Relaxed structures from a DFT study of these cases:
- HfCl4 adsorbed on a full inhibitor layer of benzenethiol (bound by PhSH → C6H5* + S* + ½ H2; 1.9 per nm²) on bare Ru(0001)
- the reaction [S]* + HfCl4 → Cl* + [S]HfCl3* at a full inhibitor layer of benzenethiol (bound by PhSH → C6H5* + S* + ½ H2; 1.9 per nm²) on bare Ru(0001)
- the reaction HfCl4 → HfCl3* + Cl* at a full inhibitor layer of benzenethiol (bound by PhSH → C6H5* + S* + ½ H2; 1.9 per nm²) on bare Ru(0001)
- HfCl4 adsorbed on a full inhibitor layer of benzenethiol (bound by PhSH → C6H5* + S* + ½ H2; 1.9 per nm²), less one molecule per cell, on bare Ru(0001)
- the reaction HfCl4 → HfCl3* + Cl* at a full inhibitor layer of benzenethiol (bound by PhSH → C6H5* + S* + ½ H2; 1.9 per nm²), less one molecule per cell, on bare Ru(0001)

They can include metastable forms and reference structures, such as a clean host or a free molecule. Learned potentials proposed many of the starting structures, and made any amorphous part.

A slab (C18Cl4H15HfRu100S3), relaxed in r2SCAN+rVV10 with the first 50 atoms held:
141
Lattice="13.485 0 0 -6.7425 11.6784 0 0 0 25" pbc="T T F"
Ru 0 1.557 6
Ru 2.697 1.557 6
Ru 5.394 1.557 6
Ru 8.091 1.557 6
Ru 10.788 1.557 6
Ru -1.349 3.893 6
Ru 1.348 3.893 6
Ru 4.045 3.893 6
Ru 6.742 3.893 6
Ru 9.439 3.893 6
Ru -2.697 6.229 6
Ru 0 6.229 6
Ru 2.697 6.229 6
Ru 5.394 6.229 6
Ru 8.091 6.229 6
Ru -4.046 8.564 6
Ru -1.349 8.564 6
Ru 1.348 8.564 6
Ru 4.045 8.564 6
Ru 6.742 8.564 6
Ru -5.394 10.9 6
Ru -2.697 10.9 6
Ru 0 10.9 6
Ru 2.697 10.9 6
Ru 5.394 10.9 6
Ru 1.348 0.779 8.126
Ru 4.045 0.779 8.126
Ru 6.742 0.779 8.126
Ru 9.439 0.779 8.126
Ru 12.136 0.779 8.126
Ru 0 3.114 8.126
Ru 2.697 3.114 8.126
Ru 5.394 3.114 8.126
Ru 8.091 3.114 8.126
Ru 10.788 3.114 8.126
Ru -1.349 5.45 8.126
Ru 1.348 5.45 8.126
Ru 4.045 5.45 8.126
Ru 6.742 5.45 8.126
Ru 9.439 5.45 8.126
Ru -2.697 7.786 8.126
Ru 0 7.786 8.126
Ru 2.697 7.786 8.126
Ru 5.394 7.786 8.126
Ru 8.091 7.786 8.126
Ru -4.046 10.121 8.126
Ru -1.349 10.121 8.126
Ru 1.348 10.121 8.126
Ru 4.045 10.121 8.126
Ru 6.742 10.121 8.126
Ru 5.378 1.567 10.221
Ru 10.796 1.559 10.215
Ru -1.349 3.897 10.236
Ru 1.357 3.882 10.211
Ru 4.042 3.9 10.235
Ru 6.73 3.899 10.221
Ru 9.43 3.895 10.232
Ru -2.676 6.237 10.241
Ru 8.068 6.22 10.236
Ru -4.036 8.558 10.221
Ru 4.043 8.555 10.242
Ru -0.004 10.897 10.228
Ru 5.392 10.914 10.25
Ru 2.692 1.55 10.264
Ru -0.002 1.557 10.26
Ru 8.111 1.55 10.252
Ru 2.692 6.238 10.26
Ru 5.408 6.222 10.304
Ru 0.005 6.252 10.254
Ru 1.355 8.548 10.251
Ru -1.354 8.562 10.271
Ru 6.739 8.559 10.26
Ru -5.383 10.896 10.255
Ru -2.701 10.895 10.264
Ru 2.71 10.911 10.263
Ru 1.316 0.778 12.336
Ru 4.052 0.797 12.313
Ru 6.744 0.752 12.279
Ru 12.142 0.781 12.322
Ru 0.013 3.122 12.268
Ru 2.725 3.131 12.293
Ru 5.412 3.099 12.283
Ru 8.082 3.118 12.297
Ru 10.776 3.126 12.294
Ru -1.347 5.431 12.28
Ru 1.291 5.433 12.295
Ru 4.041 5.398 12.315
Ru 9.473 5.437 12.282
Ru 5.385 7.811 12.338
Ru 8.074 7.828 12.307
Ru -1.345 10.107 12.278
Ru 4.079 10.11 12.314
Ru 6.716 10.136 12.267
Ru 1.319 10.164 12.284
Ru -2.705 7.806 12.361
Ru 0.028 7.824 12.366
Ru 2.747 7.817 12.416
Ru -4.023 10.174 12.364
Ru 9.389 0.775 12.501
Ru 6.743 5.459 12.585
C 8.014 6.299 13.978
C -4.083 11.415 14.007
S 10.919 1.67 14.058
S 6.701 3.667 14.079
S 1.136 11.63 14.101
C 3.809 8.257 14.212
H 3.103 10.325 14.31
Cl 0.135 4.672 14.404
C 9.231 5.596 14.39
C 7.912 7.68 14.423
H -6.233 11.162 14.434
Cl 3.355 4.304 14.496
C -3.069 6.365 14.55
H -1.944 11.544 14.512
C 1.384 0.134 14.552
C 3.814 0.315 14.644
Hf 2.065 6.526 14.647
C -3.101 7.788 14.573
C -4.383 8.413 14.614
H 4.751 6.327 14.693
C 3.822 9.603 14.703
H 9.19 4.585 14.778
H 6.979 8.103 14.76
H -2.164 5.869 14.882
Cl 0.133 8.01 14.865
C 4.614 7.362 14.988
H -2.259 8.324 14.987
H -4.45 9.413 15.016
C 1.289 1.146 15.524
C 3.683 1.295 15.631
C 4.557 10.012 15.808
H 0.308 1.422 15.896
C 2.429 1.742 16.04
H 4.58 1.698 16.09
H 4.52 11.056 16.098
C 5.275 7.762 16.16
C 5.264 9.082 16.568
H 5.812 7.012 16.729
H 2.346 2.524 16.786
Cl 2.216 6.362 17.045
H 5.78 9.385 17.471

A slab (C18Cl4H15HfRu100S3), relaxed in r2SCAN+rVV10 with the first 50 atoms held:
141
Lattice="13.485 0 0 -6.7425 11.6784 0 0 0 25" pbc="T T F"
Ru 0 1.557 6
Ru 2.697 1.557 6
Ru 5.394 1.557 6
Ru 8.091 1.557 6
Ru 10.788 1.557 6
Ru -1.349 3.893 6
Ru 1.348 3.893 6
Ru 4.045 3.893 6
Ru 6.742 3.893 6
Ru 9.439 3.893 6
Ru -2.697 6.229 6
Ru 0 6.229 6
Ru 2.697 6.229 6
Ru 5.394 6.229 6
Ru 8.091 6.229 6
Ru -4.046 8.564 6
Ru -1.349 8.564 6
Ru 1.348 8.564 6
Ru 4.045 8.564 6
Ru 6.742 8.564 6
Ru -5.394 10.9 6
Ru -2.697 10.9 6
Ru 0 10.9 6
Ru 2.697 10.9 6
Ru 5.394 10.9 6
Ru 1.348 0.779 8.126
Ru 4.045 0.779 8.126
Ru 6.742 0.779 8.126
Ru 9.439 0.779 8.126
Ru 12.136 0.779 8.126
Ru 0 3.114 8.126
Ru 2.697 3.114 8.126
Ru 5.394 3.114 8.126
Ru 8.091 3.114 8.126
Ru 10.788 3.114 8.126
Ru -1.349 5.45 8.126
Ru 1.348 5.45 8.126
Ru 4.045 5.45 8.126
Ru 6.742 5.45 8.126
Ru 9.439 5.45 8.126
Ru -2.697 7.786 8.126
Ru 0 7.786 8.126
Ru 2.697 7.786 8.126
Ru 5.394 7.786 8.126
Ru 8.091 7.786 8.126
Ru -4.046 10.121 8.126
Ru -1.349 10.121 8.126
Ru 1.348 10.121 8.126
Ru 4.045 10.121 8.126
Ru 6.742 10.121 8.126
Ru 5.378 1.568 10.221
Ru 10.796 1.558 10.215
Ru -1.35 3.897 10.236
Ru 1.356 3.881 10.211
Ru 4.041 3.9 10.235
Ru 6.73 3.9 10.221
Ru 9.43 3.894 10.23
Ru -2.677 6.236 10.238
Ru 8.067 6.222 10.235
Ru -4.035 8.559 10.222
Ru 4.042 8.556 10.243
Ru -0.005 10.898 10.227
Ru 5.392 10.914 10.25
Ru -0.003 1.557 10.26
Ru 2.691 1.55 10.265
Ru 8.111 1.55 10.252
Ru 2.692 6.239 10.26
Ru 5.407 6.223 10.304
Ru 0.005 6.252 10.253
Ru 1.354 8.548 10.251
Ru -1.354 8.563 10.272
Ru 6.738 8.559 10.26
Ru -5.383 10.894 10.257
Ru -2.703 10.895 10.265
Ru 2.709 10.911 10.263
Ru 1.319 0.781 12.333
Ru 4.055 0.797 12.313
Ru 6.745 0.753 12.277
Ru 12.144 0.78 12.323
Ru 0.012 3.124 12.268
Ru 2.726 3.133 12.294
Ru 5.414 3.101 12.285
Ru 8.084 3.12 12.297
Ru 10.774 3.128 12.295
Ru -1.35 5.432 12.278
Ru 1.292 5.434 12.295
Ru 4.042 5.4 12.316
Ru 9.471 5.441 12.271
Ru 5.385 7.814 12.335
Ru 8.074 7.834 12.315
Ru -1.344 10.107 12.278
Ru 4.081 10.109 12.315
Ru 6.711 10.137 12.267
Ru 1.318 10.164 12.285
Ru -2.703 7.804 12.364
Ru 0.026 7.823 12.367
Ru 2.746 7.819 12.419
Ru -4.03 10.177 12.371
Ru 9.389 0.775 12.501
Ru 6.746 5.46 12.585
C 8.018 6.307 13.975
C -4.068 11.428 14.011
S 10.92 1.669 14.057
S 6.707 3.672 14.081
S 1.135 11.632 14.1
C 3.787 8.258 14.226
H 3.099 10.332 14.321
Cl 0.119 4.667 14.399
C 9.257 5.633 14.376
C 7.878 7.68 14.429
H -6.224 11.246 14.439
Cl 3.344 4.298 14.494
C -3.062 6.439 14.545
H -1.921 11.502 14.494
C 1.418 0.178 14.573
C 3.849 0.296 14.638
C -3.135 7.859 14.568
C -4.438 8.451 14.61
H 4.721 6.325 14.7
Hf 2.052 6.522 14.65
C 3.802 9.601 14.723
H 9.241 4.626 14.776
H 6.935 8.079 14.765
H -2.146 5.969 14.888
Cl 0.112 8.003 14.864
C 4.58 7.356 15.006
H -2.313 8.416 14.995
H -4.536 9.443 15.027
C 1.358 1.177 15.559
C 3.755 1.271 15.636
C 4.53 10 15.836
H 0.388 1.471 15.947
H 4.668 1.648 16.085
C 2.517 1.74 16.069
H 4.497 11.044 16.131
C 5.234 7.746 16.185
C 5.227 9.064 16.598
H 2.462 2.511 16.828
H 5.763 6.99 16.754
Cl 2.178 6.335 17.047
H 5.739 9.361 17.505

A slab (C18H15Ru100S3), relaxed in r2SCAN+rVV10 with the first 50 atoms held:
136
Lattice="13.485 0 0 -6.7425 11.6784 0 0 0 22.5" pbc="T T F"
Ru 0 1.557 6
Ru 2.697 1.557 6
Ru 5.394 1.557 6
Ru 8.091 1.557 6
Ru 10.788 1.557 6
Ru -1.349 3.893 6
Ru 1.348 3.893 6
Ru 4.045 3.893 6
Ru 6.742 3.893 6
Ru 9.439 3.893 6
Ru -2.697 6.229 6
Ru 0 6.229 6
Ru 2.697 6.229 6
Ru 5.394 6.229 6
Ru 8.091 6.229 6
Ru -4.046 8.564 6
Ru -1.349 8.564 6
Ru 1.348 8.564 6
Ru 4.045 8.564 6
Ru 6.742 8.564 6
Ru -5.394 10.9 6
Ru -2.697 10.9 6
Ru 0 10.9 6
Ru 2.697 10.9 6
Ru 5.394 10.9 6
Ru 1.348 0.779 8.126
Ru 4.045 0.779 8.126
Ru 6.742 0.779 8.126
Ru 9.439 0.779 8.126
Ru 12.136 0.779 8.126
Ru 0 3.114 8.126
Ru 2.697 3.114 8.126
Ru 5.394 3.114 8.126
Ru 8.091 3.114 8.126
Ru 10.788 3.114 8.126
Ru -1.349 5.45 8.126
Ru 1.348 5.45 8.126
Ru 4.045 5.45 8.126
Ru 6.742 5.45 8.126
Ru 9.439 5.45 8.126
Ru -2.697 7.786 8.126
Ru 0 7.786 8.126
Ru 2.697 7.786 8.126
Ru 5.394 7.786 8.126
Ru 8.091 7.786 8.126
Ru -4.046 10.121 8.126
Ru -1.349 10.121 8.126
Ru 1.348 10.121 8.126
Ru 4.045 10.121 8.126
Ru 6.742 10.121 8.126
Ru 10.787 1.55 10.217
Ru -0.008 1.568 10.23
Ru 2.694 1.561 10.221
Ru 5.393 1.568 10.237
Ru 8.094 1.559 10.235
Ru 6.741 3.89 10.235
Ru 9.433 3.895 10.234
Ru -2.706 6.229 10.25
Ru 0.013 6.221 10.232
Ru 2.685 6.23 10.247
Ru 8.089 6.23 10.233
Ru 1.347 8.548 10.245
Ru 4.03 8.55 10.236
Ru -1.342 8.569 10.243
Ru 6.745 8.57 10.241
Ru -0.007 10.897 10.23
Ru 2.701 10.893 10.239
Ru 5.409 10.897 10.234
Ru -1.351 3.906 10.252
Ru 1.354 3.89 10.251
Ru 4.044 3.871 10.265
Ru 5.39 6.225 10.251
Ru -4.045 8.568 10.252
Ru -5.392 10.884 10.279
Ru -2.706 10.889 10.272
Ru 1.281 0.779 12.302
Ru 4.07 0.791 12.331
Ru 6.763 0.763 12.299
Ru 9.448 0.786 12.309
Ru 12.115 0.8 12.294
Ru 0.002 3.119 12.276
Ru 5.426 3.122 12.339
Ru 8.095 3.116 12.324
Ru 10.778 3.091 12.287
Ru -1.323 5.412 12.33
Ru 4.018 5.433 12.273
Ru 6.777 5.436 12.295
Ru 1.389 5.457 12.295
Ru -0.002 7.74 12.346
Ru 8.078 7.801 12.276
Ru -1.306 10.128 12.34
Ru 1.362 10.129 12.29
Ru 4.032 10.106 12.294
Ru 2.692 3.109 12.355
Ru 9.445 5.437 12.364
Ru 5.423 7.694 12.364
Ru 2.653 7.753 12.394
Ru -2.728 7.852 12.35
Ru 6.705 10.071 12.369
Ru -4.065 10.165 12.407
C -2.931 6.029 13.991
C 3.817 8.291 13.992
C -4.129 11.517 14.032
S 10.781 1.607 14.059
S 6.79 3.941 14.065
S 0.126 10.94 14.055
C 3.834 0.524 14.446
C 1.386 0.555 14.388
C -1.715 5.342 14.425
C -3.039 7.417 14.425
C 4.885 7.394 14.399
C 3.961 9.689 14.399
C 1.405 1.984 14.472
C 2.643 2.709 14.537
C -0.524 6.112 14.544
C -0.549 7.55 14.517
C 6.208 7.925 14.482
C 6.426 9.364 14.539
C 3.843 1.933 14.61
C -1.852 8.177 14.568
C 5.277 10.196 14.614
H 4.684 6.366 14.698
H 0.518 0.035 14.762
H 0.486 2.493 14.77
H -1.753 4.317 14.772
H 7.011 7.265 14.803
H -3.984 7.82 14.775
H 3.112 10.238 14.789
H -2.067 11.636 14.819
H 0.396 5.624 14.864
H -1.921 9.192 14.939
H 4.745 2.406 14.978
H 2.644 3.707 14.961
H 0.29 8.084 14.95
H 7.357 9.707 14.978
H 5.372 11.203 15

A slab (C18Cl4H15HfRu100S3), relaxed in r2SCAN+rVV10 with the first 50 atoms held:
141
Lattice="13.485 0 0 -6.7425 11.6784 0 0 0 25" pbc="T T F"
Ru 0 1.557 6
Ru 2.697 1.557 6
Ru 5.394 1.557 6
Ru 8.091 1.557 6
Ru 10.788 1.557 6
Ru -1.349 3.893 6
Ru 1.348 3.893 6
Ru 4.045 3.893 6
Ru 6.742 3.893 6
Ru 9.439 3.893 6
Ru -2.697 6.229 6
Ru 0 6.229 6
Ru 2.697 6.229 6
Ru 5.394 6.229 6
Ru 8.091 6.229 6
Ru -4.046 8.564 6
Ru -1.349 8.564 6
Ru 1.348 8.564 6
Ru 4.045 8.564 6
Ru 6.742 8.564 6
Ru -5.394 10.9 6
Ru -2.697 10.9 6
Ru 0 10.9 6
Ru 2.697 10.9 6
Ru 5.394 10.9 6
Ru 1.348 0.779 8.126
Ru 4.045 0.779 8.126
Ru 6.742 0.779 8.126
Ru 9.439 0.779 8.126
Ru 12.136 0.779 8.126
Ru 0 3.114 8.126
Ru 2.697 3.114 8.126
Ru 5.394 3.114 8.126
Ru 8.091 3.114 8.126
Ru 10.788 3.114 8.126
Ru -1.349 5.45 8.126
Ru 1.348 5.45 8.126
Ru 4.045 5.45 8.126
Ru 6.742 5.45 8.126
Ru 9.439 5.45 8.126
Ru -2.697 7.786 8.126
Ru 0 7.786 8.126
Ru 2.697 7.786 8.126
Ru 5.394 7.786 8.126
Ru 8.091 7.786 8.126
Ru -4.046 10.121 8.126
Ru -1.349 10.121 8.126
Ru 1.348 10.121 8.126
Ru 4.045 10.121 8.126
Ru 6.742 10.121 8.126
Ru 5.378 1.563 10.226
Ru 10.798 1.561 10.214
Ru -1.351 3.898 10.233
Ru 1.359 3.882 10.216
Ru 4.04 3.898 10.241
Ru 6.73 3.899 10.217
Ru 9.43 3.897 10.247
Ru 0.003 6.248 10.242
Ru -4.048 8.545 10.225
Ru 1.36 8.544 10.25
Ru -1.345 8.561 10.224
Ru 4.051 8.553 10.234
Ru -5.381 10.901 10.246
Ru -0.002 10.903 10.228
Ru 5.398 10.911 10.25
Ru 0.002 1.558 10.265
Ru 2.694 1.55 10.269
Ru 8.111 1.554 10.255
Ru -2.696 6.228 10.259
Ru 2.694 6.239 10.263
Ru 5.403 6.22 10.308
Ru 8.07 6.215 10.261
Ru 6.744 8.557 10.272
Ru -2.702 10.903 10.253
Ru 2.707 10.913 10.254
Ru 6.752 0.749 12.293
Ru 4.048 0.786 12.327
Ru 12.135 0.784 12.314
Ru 0.017 3.118 12.268
Ru 2.716 3.117 12.301
Ru 5.403 3.098 12.286
Ru 8.07 3.122 12.298
Ru 10.783 3.137 12.304
Ru -1.36 5.429 12.281
Ru 1.274 5.44 12.296
Ru 4.044 5.397 12.325
Ru 9.478 5.451 12.322
Ru -2.659 7.817 12.284
Ru 0.021 7.805 12.341
Ru 5.391 7.804 12.337
Ru 8.101 7.812 12.322
Ru -4.031 10.138 12.301
Ru -1.343 10.09 12.276
Ru 4.077 10.114 12.302
Ru 6.747 10.142 12.276
Ru 1.341 10.166 12.283
Ru 1.315 0.774 12.356
Ru 2.745 7.819 12.449
Ru 9.389 0.779 12.498
Ru 6.767 5.479 12.592
C -4.15 11.229 14.019
S 10.917 1.674 14.058
S 6.674 3.677 14.076
C 7.994 6.312 14.071
S 1.162 11.612 14.105
C 3.865 8.248 14.207
Cl -1.333 8.593 14.227
H 3.301 10.375 14.186
H 7.188 10.858 14.379
H 9.132 4.48 14.517
Cl 0.036 4.88 14.457
H 6.891 8.155 14.52
C -5.471 11.586 14.469
Cl 3.313 4.334 14.614
C 9.1 5.563 14.623
Hf 2.095 6.522 14.578
C 7.836 7.634 14.618
C 3.952 9.605 14.642
H -2.045 11.505 14.573
C 3.687 0.222 14.665
H 4.706 6.299 14.774
C 4.538 7.328 15.077
C 1.075 0.964 15.385
C -3.494 6.125 15.541
C 3.458 1.224 15.613
C 8.745 8.162 15.552
H 0.064 1.22 15.684
C 4.616 10.006 15.793
C 2.163 1.622 15.939
H -2.689 5.507 15.925
C -3.66 7.425 16.003
H -4.929 9.153 15.952
H 4.64 11.063 16.039
H 4.309 1.693 16.095
C 5.133 7.724 16.284
Cl 1.242 7.644 16.479
H 2.002 2.424 16.648
C 5.175 9.058 16.648
H -2.973 7.842 16.728
H 5.602 6.968 16.903
H 5.64 9.362 17.578

A slab (C18Cl4H15HfRu100S3), relaxed in r2SCAN+rVV10 with the first 50 atoms held:
141
Lattice="13.485 0 0 -6.7425 11.6784 0 0 0 25" pbc="T T F"
Ru 0 1.557 6
Ru 2.697 1.557 6
Ru 5.394 1.557 6
Ru 8.091 1.557 6
Ru 10.788 1.557 6
Ru -1.349 3.893 6
Ru 1.348 3.893 6
Ru 4.045 3.893 6
Ru 6.742 3.893 6
Ru 9.439 3.893 6
Ru -2.697 6.229 6
Ru 0 6.229 6
Ru 2.697 6.229 6
Ru 5.394 6.229 6
Ru 8.091 6.229 6
Ru -4.046 8.564 6
Ru -1.349 8.564 6
Ru 1.348 8.564 6
Ru 4.045 8.564 6
Ru 6.742 8.564 6
Ru -5.394 10.9 6
Ru -2.697 10.9 6
Ru 0 10.9 6
Ru 2.697 10.9 6
Ru 5.394 10.9 6
Ru 1.348 0.779 8.126
Ru 4.045 0.779 8.126
Ru 6.742 0.779 8.126
Ru 9.439 0.779 8.126
Ru 12.136 0.779 8.126
Ru 0 3.114 8.126
Ru 2.697 3.114 8.126
Ru 5.394 3.114 8.126
Ru 8.091 3.114 8.126
Ru 10.788 3.114 8.126
Ru -1.349 5.45 8.126
Ru 1.348 5.45 8.126
Ru 4.045 5.45 8.126
Ru 6.742 5.45 8.126
Ru 9.439 5.45 8.126
Ru -2.697 7.786 8.126
Ru 0 7.786 8.126
Ru 2.697 7.786 8.126
Ru 5.394 7.786 8.126
Ru 8.091 7.786 8.126
Ru -4.046 10.121 8.126
Ru -1.349 10.121 8.126
Ru 1.348 10.121 8.126
Ru 4.045 10.121 8.126
Ru 6.742 10.121 8.126
Ru -0.003 1.568 10.248
Ru 2.692 1.561 10.229
Ru 5.385 1.572 10.22
Ru 10.792 1.564 10.209
Ru -1.351 3.904 10.246
Ru 1.367 3.887 10.246
Ru 4.037 3.905 10.245
Ru 6.731 3.9 10.226
Ru 9.429 3.895 10.248
Ru 1.355 8.544 10.246
Ru -4.048 8.551 10.223
Ru -1.345 8.562 10.22
Ru 4.044 8.552 10.229
Ru -5.383 10.889 10.24
Ru -0.002 10.903 10.227
Ru 5.402 10.908 10.241
Ru 8.113 1.557 10.255
Ru -2.692 6.228 10.258
Ru 0.008 6.242 10.253
Ru 2.694 6.229 10.267
Ru 5.405 6.219 10.279
Ru 8.074 6.221 10.257
Ru 6.741 8.559 10.267
Ru -2.71 10.905 10.253
Ru 2.704 10.913 10.251
Ru 6.762 0.747 12.289
Ru 4.079 0.782 12.317
Ru 12.128 0.773 12.296
Ru 0 3.107 12.258
Ru 5.402 3.123 12.302
Ru 8.072 3.124 12.306
Ru 10.784 3.134 12.309
Ru -1.34 5.44 12.294
Ru 4.021 5.424 12.308
Ru 9.484 5.453 12.318
Ru -2.664 7.822 12.274
Ru 0.026 7.801 12.344
Ru 5.374 7.781 12.326
Ru 8.102 7.83 12.315
Ru -4.045 10.128 12.341
Ru -1.343 10.097 12.276
Ru 4.08 10.107 12.292
Ru 6.728 10.141 12.271
Ru 1.341 10.167 12.284
Ru 1.285 0.785 12.359
Ru 2.71 3.089 12.365
Ru 1.337 5.449 12.358
Ru 2.742 7.778 12.43
Ru 9.397 0.775 12.498
Ru 6.773 5.496 12.575
C -4.077 11.326 14
S 10.93 1.661 14.058
S 6.688 3.731 14.075
C 7.992 6.342 14.057
S 1.178 11.608 14.102
C 3.869 8.15 14.166
Cl -1.384 8.578 14.208
H 3.453 10.32 14.193
C 1.385 0.213 14.404
C 3.855 0.383 14.422
C 1.286 1.631 14.507
C 2.482 2.453 14.521
H 9.139 4.519 14.513
Cl -0.074 5.143 14.502
H 6.878 8.185 14.482
C 3.743 1.785 14.612
C 9.094 5.601 14.627
C 7.824 7.668 14.594
C 4.094 9.499 14.591
H 4.462 6.11 14.702
H -6.179 11.248 14.719
H 0.355 2.076 14.847
Hf 1.861 6.823 14.796
H -2.005 11.534 14.767
H 4.593 2.339 14.989
H 2.405 3.427 14.988
C 4.489 7.163 14.993
C 8.717 8.203 15.539
C -3.527 6.164 15.567
C 4.825 9.826 15.726
H -4.963 9.198 15.927
H -2.733 5.546 15.974
C -3.701 7.467 16.02
H 4.942 10.871 15.993
C 5.15 7.49 16.185
Cl 1.175 8.535 16.237
Cl 2.546 5.268 16.498
C 5.32 8.814 16.55
H 5.542 6.689 16.8
H -3.032 7.884 16.762
H 5.832 9.063 17.472

A slab (C18H15Ru100S3), relaxed in r2SCAN+rVV10 with the first 50 atoms held:
136
Lattice="13.485 0 0 -6.7425 11.6784 0 0 0 22.5" pbc="T T F"
Ru 0 1.557 6
Ru 2.697 1.557 6
Ru 5.394 1.557 6
Ru 8.091 1.557 6
Ru 10.788 1.557 6
Ru -1.349 3.893 6
Ru 1.348 3.893 6
Ru 4.045 3.893 6
Ru 6.742 3.893 6
Ru 9.439 3.893 6
Ru -2.697 6.229 6
Ru 0 6.229 6
Ru 2.697 6.229 6
Ru 5.394 6.229 6
Ru 8.091 6.229 6
Ru -4.046 8.564 6
Ru -1.349 8.564 6
Ru 1.348 8.564 6
Ru 4.045 8.564 6
Ru 6.742 8.564 6
Ru -5.394 10.9 6
Ru -2.697 10.9 6
Ru 0 10.9 6
Ru 2.697 10.9 6
Ru 5.394 10.9 6
Ru 1.348 0.779 8.126
Ru 4.045 0.779 8.126
Ru 6.742 0.779 8.126
Ru 9.439 0.779 8.126
Ru 12.136 0.779 8.126
Ru 0 3.114 8.126
Ru 2.697 3.114 8.126
Ru 5.394 3.114 8.126
Ru 8.091 3.114 8.126
Ru 10.788 3.114 8.126
Ru -1.349 5.45 8.126
Ru 1.348 5.45 8.126
Ru 4.045 5.45 8.126
Ru 6.742 5.45 8.126
Ru 9.439 5.45 8.126
Ru -2.697 7.786 8.126
Ru 0 7.786 8.126
Ru 2.697 7.786 8.126
Ru 5.394 7.786 8.126
Ru 8.091 7.786 8.126
Ru -4.046 10.121 8.126
Ru -1.349 10.121 8.126
Ru 1.348 10.121 8.126
Ru 4.045 10.121 8.126
Ru 6.742 10.121 8.126
Ru -0.007 1.569 10.231
Ru 2.689 1.564 10.22
Ru 5.386 1.576 10.221
Ru 10.791 1.559 10.212
Ru 6.732 3.9 10.234
Ru 9.434 3.89 10.234
Ru -2.668 6.24 10.222
Ru 2.693 6.233 10.241
Ru 8.069 6.229 10.237
Ru 4.026 8.549 10.247
Ru -4.033 8.562 10.231
Ru 1.344 8.551 10.214
Ru -0.001 10.896 10.236
Ru 5.398 10.905 10.245
Ru 8.113 1.546 10.258
Ru -1.346 3.901 10.255
Ru 1.36 3.886 10.264
Ru 4.044 3.898 10.26
Ru 0.006 6.226 10.26
Ru 5.415 6.218 10.289
Ru -1.351 8.563 10.255
Ru 6.739 8.561 10.258
Ru -5.381 10.886 10.253
Ru -2.707 10.894 10.265
Ru 2.7 10.906 10.264
Ru 6.757 0.74 12.292
Ru 1.283 0.785 12.339
Ru 4.074 0.786 12.288
Ru 12.133 0.772 12.302
Ru 5.419 3.116 12.313
Ru 8.085 3.116 12.304
Ru 10.785 3.13 12.313
Ru -0.001 3.154 12.29
Ru -1.303 5.435 12.299
Ru 9.492 5.438 12.265
Ru 1.329 5.471 12.296
Ru 4.029 5.451 12.296
Ru 0.036 7.774 12.289
Ru 5.345 7.796 12.332
Ru 8.078 7.842 12.317
Ru -1.33 10.085 12.282
Ru 1.305 10.131 12.314
Ru 4.082 10.096 12.308
Ru 6.714 10.143 12.272
Ru 2.694 3.112 12.368
Ru -2.67 7.796 12.373
Ru 2.69 7.757 12.353
Ru -4.018 10.172 12.416
Ru 9.395 0.764 12.505
Ru 6.765 5.472 12.581
C 8.053 6.308 13.97
C -4.058 11.525 13.986
S 10.928 1.644 14.06
S 6.726 3.717 14.088
C 3.777 7.913 14.106
S 1.181 11.581 14.109
H 3.603 10.116 14.233
C 1.389 0.377 14.404
C 3.858 0.608 14.408
C 9.275 5.596 14.362
C 7.946 7.681 14.443
C 1.256 1.795 14.5
C -3.015 6.362 14.509
C 3.704 2.009 14.627
C 2.433 2.64 14.557
H 3.989 5.788 14.568
C -3.051 7.787 14.576
C -4.341 8.41 14.646
C 4.137 9.2 14.594
H -6.153 11.398 14.742
H 4.749 0.108 14.775
H 0.306 2.215 14.822
H 9.233 4.588 14.758
H -2.104 5.85 14.818
H 7.007 8.088 14.794
C 4.264 6.813 14.855
H 4.546 2.576 15.002
H 2.32 3.629 14.988
H -2.198 8.313 14.987
H -4.402 9.41 15.058
C 4.87 9.379 15.769
C 4.983 6.982 16.035
H 5.082 10.383 16.121
C 5.276 8.265 16.497
H 5.318 6.112 16.588
H 5.822 8.393 17.424
